Relaxed structures: Nb2Pd

Biaxial strain was applied to Nb2Pd in the (001) plane. Positive strain is tensile. The atoms and the rest of the lattice relaxed, so that the only stress is the imposed one.

Nb2Pd (I4/mcm), relaxed in optB86b-vdW (VASP):
{"group": "I4/mcm", "cell": {"a": 6.352, "c": 5.138}, "sites": [["Nb", "8h", 0.1497, 0.3503, 0.5], ["Pd", "4a", 0, 0, 0.25]]}

Nb2Pd (I4/mcm), relaxed in optPBE-vdW (VASP):
{"group": "I4/mcm", "cell": {"a": 6.401, "c": 5.189}, "sites": [["Nb", "8h", 0.1488, 0.3512, 0.5], ["Pd", "4a", 0, 0, 0.25]]}

Nb2Pd (I4/mcm), relaxed in WC (SIESTA):
{"group": "I4/mcm", "cell": {"a": 6.341, "c": 5.127}, "sites": [["Nb", "8h", 0.1498, 0.3502, 0.5], ["Pd", "4a", 0, 0, 0.25]]}

Nb2Pd (I4/mcm), -0.8% biaxial strain in the (001) plane, relaxed in r2SCAN (our DFT code):
{"group": "I4/mcm", "cell": {"a": 6.322, "c": 5.183}, "sites": [["Nb", "8h", 0.1497, 0.3503, 0], ["Pd", "4a", 0, 0, 0.25]]}

Nb2Pd (I4/mcm), -0.8% biaxial strain in the (001) plane, relaxed in PBEsol (our DFT code):
{"group": "I4/mcm", "cell": {"a": 6.276, "c": 5.139}, "sites": [["Nb", "8h", 0.1498, 0.3502, 0], ["Pd", "4a", 0, 0, 0.25]]}

Nb2Pd (I4/mcm), -0.8% biaxial strain in the (001) plane, relaxed in optB86b-vdW (VASP):
{"group": "I4/mcm", "cell": {"a": 6.302, "c": 5.168}, "sites": [["Nb", "8h", 0.1493, 0.3507, 0], ["Pd", "4a", 0, 0, 0.25]]}

Nb2Pd (I4/mcm), -0.8% biaxial strain in the (001) plane, relaxed in HSE06 (our DFT code):
{"group": "I4/mcm", "cell": {"a": 6.301, "c": 5.159}, "sites": [["Nb", "8h", 0.1502, 0.3498, 0], ["Pd", "4a", 0, 0, 0.25]]}

Nb2Pd (I4/mcm), -1.6% biaxial strain in the (001) plane, relaxed in r2SCAN (our DFT code):
{"group": "I4/mcm", "cell": {"a": 6.271, "c": 5.215}, "sites": [["Nb", "8h", 0.1491, 0.3509, 0], ["Pd", "4a", 0, 0, 0.25]]}

Nb2Pd (I4/mcm), -1.6% biaxial strain in the (001) plane, relaxed in PBEsol (our DFT code):
{"group": "I4/mcm", "cell": {"a": 6.226, "c": 5.17}, "sites": [["Nb", "8h", 0.1493, 0.3507, 0], ["Pd", "4a", 0, 0, 0.25]]}

Nb2Pd (I4/mcm), -1.6% biaxial strain in the (001) plane, relaxed in optB86b-vdW (VASP):
{"group": "I4/mcm", "cell": {"a": 6.251, "c": 5.2}, "sites": [["Nb", "8h", 0.1489, 0.3511, 0], ["Pd", "4a", 0, 0, 0.25]]}

Nb2Pd (I4/mcm), -1.6% biaxial strain in the (001) plane, relaxed in HSE06 (our DFT code):
{"group": "I4/mcm", "cell": {"a": 6.25, "c": 5.189}, "sites": [["Nb", "8h", 0.1497, 0.3503, 0], ["Pd", "4a", 0, 0, 0.25]]}

Nb2Pd (I4/mcm), -2.4% biaxial strain in the (001) plane, relaxed in r2SCAN (our DFT code):
{"group": "I4/mcm", "cell": {"a": 6.22, "c": 5.249}, "sites": [["Nb", "8h", 0.1487, 0.3513, 0], ["Pd", "4a", 0, 0, 0.25]]}

Nb2Pd (I4/mcm), -2.4% biaxial strain in the (001) plane, relaxed in PBEsol (our DFT code):
{"group": "I4/mcm", "cell": {"a": 6.175, "c": 5.204}, "sites": [["Nb", "8h", 0.1488, 0.3512, 0], ["Pd", "4a", 0, 0, 0.25]]}

Nb2Pd (I4/mcm), -2.4% biaxial strain in the (001) plane, relaxed in optB86b-vdW (VASP):
{"group": "I4/mcm", "cell": {"a": 6.2, "c": 5.234}, "sites": [["Nb", "8h", 0.1484, 0.3516, 0], ["Pd", "4a", 0, 0, 0.25]]}

Nb2Pd (I4/mcm), -2.4% biaxial strain in the (001) plane, relaxed in optPBE-vdW (VASP):
{"group": "I4/mcm", "cell": {"a": 6.248, "c": 5.289}, "sites": [["Nb", "8h", 0.1477, 0.3523, 0], ["Pd", "4a", 0, 0, 0.25]]}

Nb2Pd (I4/mcm), -2.4% biaxial strain in the (001) plane, relaxed in HSE06 (our DFT code):
{"group": "I4/mcm", "cell": {"a": 6.199, "c": 5.221}, "sites": [["Nb", "8h", 0.1492, 0.3508, 0], ["Pd", "4a", 0, 0, 0.25]]}

Nb2Pd (I4/mcm), -2.4% biaxial strain in the (001) plane, relaxed in WC (SIESTA):
{"group": "I4/mcm", "cell": {"a": 6.189, "c": 5.227}, "sites": [["Nb", "8h", 0.1484, 0.3516, 0], ["Pd", "4a", 0, 0, 0.25]]}

Nb2Pd (I4/mcm), -2.4% biaxial strain in the (001) plane, other dimensions held, relaxed in r2SCAN (our DFT code):
{"group": "I4/mcm", "cell": {"a": 6.22, "c": 5.153}, "sites": [["Nb", "8h", 0.149, 0.351, 0], ["Pd", "4a", 0, 0, 0.25]]}

Nb2Pd (I4/mcm), -2.4% biaxial strain in the (001) plane, other dimensions held, relaxed in PBEsol (our DFT code):
{"group": "I4/mcm", "cell": {"a": 6.175, "c": 5.109}, "sites": [["Nb", "8h", 0.1491, 0.3509, 0], ["Pd", "4a", 0, 0, 0.25]]}

Nb2Pd (I4/mcm), -2.4% biaxial strain in the (001) plane, other dimensions held, relaxed in optB86b-vdW (VASP):
{"group": "I4/mcm", "cell": {"a": 6.2, "c": 5.137}, "sites": [["Nb", "8h", 0.1488, 0.3512, 0], ["Pd", "4a", 0, 0, 0.25]]}

Nb2Pd (I4/mcm), -2.4% biaxial strain in the (001) plane, other dimensions held, relaxed in HSE06 (our DFT code):
{"group": "I4/mcm", "cell": {"a": 6.199, "c": 5.129}, "sites": [["Nb", "8h", 0.1496, 0.3504, 0], ["Pd", "4a", 0, 0, 0.25]]}
